Relaxed structures: Fm-3m BaO(100) on P21/c Ba2TiO4(001)

6 cells of BaO(100) on 2 of Ba2TiO4(001), with [011] along [010]; the film is strained by +4.2% and −1.9% in the plane and −0.6% along its normal. The learned potential PET-MAD placed the film on the substrate, for up to three pairs of terminations. DFT then relaxed up to 6 Å on each side of the interface, with the rest of the substrate held and the rest of the film rigid, and the same atoms of each slab alone.

The interface (74 Ba, 106 O and 16 Ti atoms), relaxed in r2SCAN+rVV10:
196
Lattice="0 7.6536 0 -12.191 0 0 0 0 51.84" pbc="T T F"
Ba -12.12 3.525 6.664
Ba -6.025 3.525 6.664
O -7.677 1.701 7.072
O -1.581 1.701 7.072
O -10.683 1.336 7.184
O -4.588 1.336 7.184
O -9.591 3.996 7.682
O -3.496 3.996 7.682
O -6.742 5.918 7.749
O -0.647 5.918 7.749
Ti -9.234 2.198 7.804
Ti -3.138 2.198 7.804
Ba -9.338 6.546 7.874
Ba -3.242 6.546 7.874
Ba -6.311 1.068 9.34
Ba -0.216 1.068 9.34
O -12.187 3.618 9.345
O -6.091 3.618 9.345
Ti -6.415 5.392 9.431
Ti -0.319 5.392 9.431
O -9.06 1.499 9.501
O -2.964 1.499 9.501
O -11.006 6.275 9.999
O -4.91 6.275 9.999
O -7.853 5.856 10.462
O -1.757 5.856 10.462
Ba -9.692 3.822 10.727
Ba -3.596 3.822 10.727
Ba -9.459 0.004 11.8
Ba -3.363 0.004 11.8
O -11.251 2.032 11.921
O -5.156 2.032 11.921
O -8.1 2.486 12.426
O -2.005 2.486 12.426
Ti -6.568 1.687 13.013
Ti -0.472 1.687 13.013
Ba -6.735 5.032 13.087
Ba -0.639 5.032 13.087
O -10.148 5.209 13.108
O -4.052 5.209 13.108
O -6.846 7.57 13.169
O -0.75 7.57 13.169
O -9.563 0.083 14.59
O -3.468 0.083 14.59
O -6.261 2.444 14.651
O -0.166 2.444 14.651
Ba -9.674 2.622 14.672
Ba -3.579 2.622 14.672
Ti -9.841 5.966 14.746
Ti -3.746 5.966 14.746
O -8.309 5.168 15.332
O -2.213 5.168 15.332
O -11.253 5.622 15.837
O -5.158 5.622 15.837
Ba -6.951 7.65 15.959
Ba -0.855 7.65 15.959
Ba -6.724 3.823 17.039
Ba -0.628 3.823 17.039
O -8.517 1.795 17.161
O -2.421 1.795 17.161
O -11.461 1.341 17.665
O -5.365 1.341 17.665
Ti -9.928 2.139 18.252
Ti -3.833 2.139 18.252
O -7.413 6.271 18.347
O -1.317 6.271 18.347
Ba -10.095 6.448 18.326
Ba -4 6.448 18.326
O -10.206 3.91 18.408
O -4.111 3.91 18.408
O -6.828 3.744 19.829
O -0.733 3.744 19.829
Ba -6.939 1.205 19.911
Ba -0.844 1.205 19.911
O -9.622 1.383 19.89
O -3.527 1.383 19.89
Ti -7.106 5.514 19.985
Ti -1.011 5.514 19.985
O -11.67 6.312 20.572
O -5.574 6.312 20.572
O -8.518 5.859 21.076
O -2.423 5.859 21.076
Ba -10.311 3.83 21.198
Ba -4.216 3.83 21.198
Ba -10.079 0.014 22.292
Ba -4.004 0.022 22.253
O -11.96 1.969 22.347
O -5.763 2.188 22.645
O -8.763 2.484 22.932
O -2.626 2.58 23.07
Ti -7.268 1.618 23.522
Ti -1.112 1.658 23.533
O -4.592 5.346 23.454
O -7.396 7.481 23.467
Ba -7.418 4.93 23.582
O -1.606 7.567 23.626
Ba -1.208 5.004 23.705
O -10.646 5.343 23.654
Ba -4.451 2.74 25.057
O -9.982 0.191 25.162
O -7.065 2.129 25.233
O -0.63 2.213 25.189
Ti -4.428 5.948 25.162
Ti -10.45 6.111 25.314
Ba -10.225 2.719 25.361
O -4.381 0.112 25.486
O -2.95 5.182 25.841
O -8.999 5.207 25.953
O -5.834 5.194 25.968
O -12.069 5.788 26.089
Ba -7.265 7.358 26.278
Ba -1.762 7.582 26.32
Ba -0.465 4.631 28.395
Ba -4.395 4.866 28.535
O -10.396 2.989 28.623
Ba -8.464 4.953 28.616
Ba -4.274 1.081 28.849
O -2.394 2.944 28.817
O -2.022 6.86 28.771
O -6.426 6.99 28.768
Ba -12.043 0.942 28.895
O -6.06 2.962 28.96
O -9.992 7.032 28.98
Ba -8.265 1.317 29.065
O -4.259 1.046 31.441
O -0.094 1.099 31.409
Ba -2.222 2.993 31.423
O -8.33 4.866 31.44
O -4.246 4.97 31.412
Ba -6.282 6.803 31.448
Ba -2.197 6.757 31.406
O -8.321 1.129 31.544
Ba -10.387 3.064 31.512
Ba -6.223 3.082 31.528
O -0.211 4.858 31.458
Ba -10.325 6.735 31.514
Ba -8.301 1.086 34.216
Ba -4.237 1.086 34.216
Ba -0.173 1.086 34.216
O -10.332 2.999 34.216
O -6.269 2.999 34.216
O -2.205 2.999 34.216
Ba -8.301 4.913 34.216
Ba -4.237 4.913 34.216
Ba -0.173 4.913 34.216
O -10.332 6.826 34.216
O -6.269 6.826 34.216
O -2.205 6.826 34.216
O -8.301 1.086 36.958
O -4.237 1.086 36.958
O -0.173 1.086 36.958
Ba -10.332 2.999 36.958
Ba -6.269 2.999 36.958
Ba -2.205 2.999 36.958
O -8.301 4.913 36.958
O -4.237 4.913 36.958
O -0.173 4.913 36.958
Ba -10.332 6.826 36.958
Ba -6.269 6.826 36.958
Ba -2.205 6.826 36.958
Ba -8.301 1.086 39.699
Ba -4.237 1.086 39.699
Ba -0.173 1.086 39.699
O -10.332 2.999 39.699
O -6.269 2.999 39.699
O -2.205 2.999 39.699
Ba -8.301 4.913 39.699
Ba -4.237 4.913 39.699
Ba -0.173 4.913 39.699
O -10.332 6.826 39.699
O -6.269 6.826 39.699
O -2.205 6.826 39.699
O -8.311 1.092 42.516
O -4.247 1.092 42.516
O -0.184 1.092 42.516
Ba -10.33 3.005 42.456
Ba -6.266 3.005 42.456
Ba -2.202 3.005 42.456
O -8.311 4.919 42.516
O -4.247 4.919 42.516
O -0.184 4.919 42.516
Ba -10.33 6.832 42.456
Ba -6.266 6.832 42.456
Ba -2.202 6.832 42.456
O -10.339 2.992 45.027
O -6.275 2.992 45.027
O -2.211 2.992 45.027
O -10.339 6.819 45.027
O -6.275 6.819 45.027
O -2.211 6.819 45.027
Ba -8.303 1.086 45.155
Ba -4.239 1.086 45.155
Ba -0.175 1.086 45.155
Ba -8.303 4.913 45.155
Ba -4.239 4.913 45.155
Ba -0.175 4.913 45.155

The strained slab of Fm-3m BaO(100) alone (42 Ba and 42 O atoms), relaxed in r2SCAN+rVV10:
84
Lattice="0 7.6536 0 -12.191 0 0 0 0 30.24" pbc="T T F"
Ba -8.304 1.076 6.93
Ba -4.24 1.077 6.931
Ba -0.183 1.074 6.931
Ba -8.312 4.901 6.932
Ba -4.249 4.906 6.931
Ba -0.179 4.902 6.93
O -10.358 3.004 7.058
O -6.297 3.001 7.058
O -2.229 2.998 7.059
O -10.358 6.826 7.059
O -6.291 6.83 7.058
O -2.231 6.83 7.059
O -8.304 1.081 9.554
O -4.239 1.084 9.555
O -0.179 1.082 9.554
Ba -10.337 2.994 9.63
Ba -6.272 2.997 9.63
Ba -2.209 2.996 9.63
O -8.306 4.908 9.554
O -4.243 4.91 9.552
O -0.176 4.909 9.554
Ba -10.336 6.823 9.631
Ba -6.273 6.825 9.63
Ba -2.209 6.822 9.631
Ba -8.3 1.086 12.385
Ba -4.236 1.086 12.385
Ba -0.172 1.086 12.385
O -10.332 2.999 12.385
O -6.268 2.999 12.385
O -2.204 2.999 12.385
Ba -8.3 4.913 12.385
Ba -4.236 4.913 12.385
Ba -0.172 4.913 12.385
O -10.332 6.826 12.385
O -6.268 6.826 12.385
O -2.204 6.826 12.385
O -8.3 1.086 15.126
O -4.236 1.086 15.126
O -0.172 1.086 15.126
Ba -10.332 2.999 15.126
Ba -6.268 2.999 15.126
Ba -2.204 2.999 15.126
O -8.3 4.913 15.126
O -4.236 4.913 15.126
O -0.172 4.913 15.126
Ba -10.332 6.826 15.126
Ba -6.268 6.826 15.126
Ba -2.204 6.826 15.126
Ba -8.3 1.086 17.867
Ba -4.236 1.086 17.867
Ba -0.172 1.086 17.867
O -10.332 2.999 17.867
O -6.268 2.999 17.867
O -2.204 2.999 17.867
Ba -8.3 4.913 17.867
Ba -4.236 4.913 17.867
Ba -0.172 4.913 17.867
O -10.332 6.826 17.867
O -6.268 6.826 17.867
O -2.204 6.826 17.867
Ba -10.329 3.005 20.625
Ba -6.265 3.005 20.625
Ba -2.202 3.005 20.625
Ba -10.329 6.832 20.625
Ba -6.265 6.832 20.625
Ba -2.202 6.832 20.625
O -8.31 1.092 20.684
O -4.247 1.092 20.684
O -0.183 1.092 20.684
O -8.31 4.919 20.684
O -4.247 4.919 20.684
O -0.183 4.919 20.684
O -10.338 2.992 23.195
O -6.274 2.992 23.195
O -2.21 2.992 23.195
O -10.338 6.819 23.195
O -6.274 6.819 23.195
O -2.21 6.819 23.195
Ba -8.302 1.086 23.324
Ba -4.238 1.086 23.324
Ba -0.174 1.086 23.324
Ba -8.302 4.913 23.324
Ba -4.238 4.913 23.324
Ba -0.174 4.913 23.324
